Zr3PAs (Cmcm)

Zr3PAs was modelled from Hf3PN (Cmcm; itself a constructed crystal) by replacing N by As, then replacing Hf by Zr.

The geometry is from r2SCAN (our DFT code, 500 eV cutoff) under symmetry constraints. Values from the hybrid HSE06 (our DFT code), PBEsol (our DFT code) and the machine-learned potential PET-OMat-S follow a separate relaxation.

Computing times, on virtual CPUs of a shared AMD EPYC server
Method | k-points | One run
r2SCAN (our DFT code) | 9×9×4 | 1.9 min on 1 CPU
r2SCAN (VASP) | 9×9×4 | not given
PBEsol (our DFT code) | 9×9×4 | 69 s on 1 CPU
r2SCAN+D3(BJ)+SOC (our DFT code) | 9×9×4 | 2.2 min on 4 CPUs
MS0 (VASP) | 9×9×4 | not given
HISS (our DFT code) | 9×9×4 | 79 s on 8 CPUs
HSE06 (our DFT code) | 9×9×4 | 77 s on 8 CPUs
PET-OMat-S | n/a | under 1 s on 1 CPU
One run is the wall time to compute the 10-atom cell from scratch, at fixed geometry with those k-points, plus any analysis of its bands, orbitals and charges, which differs between methods.

The formation energy's elemental references include orthorhombic P. HSE06 tends to make a metal's bands too wide and its moments too large, so a GGA is often nearer to measurement. The density of states is a broadened average over interpolated bands, and can be 20% or more from the value at the Fermi level itself.

The crystal is orthorhombic (Cmcm). Its primitive cell in POSCAR format:
Zr3PAs
1.0
1.8132 -6.1345 0
1.8132 6.1345 0
0 0 9.1033
As P Zr
2 2 6
Direct
0 0 0
0 0 0.5
0.2583 0.7417 0.25
0.7417 0.2583 0.75
0.9105 0.0895 0.25
0.0895 0.9105 0.75
0.6518 0.3482 0.0685
0.3482 0.6518 0.9315
0.3482 0.6518 0.5685
0.6518 0.3482 0.4315

Method | Formation energy (eV/atom) | Volume per atom (Å³) | Bulk modulus (GPa) | Density of states within 0.4 eV of E_F (states/eV per atom)
r2SCAN | −1.111 | 20.25 | n/a | 0.56
HSE06 | −1.128 | 19.96 | n/a | 0.40
PBEsol | −1.043 | 19.64 | n/a | 0.64
PET-OMat-S | −0.990 | 20.34 | 120 | n/a

It has no band gap in r2SCAN, and the states at the Fermi level are mainly Zr d. It has none in HISS or HSE06 either.

At 0 K, PET-OMat-S finds no imaginary vibration in a supercell of 80 atoms.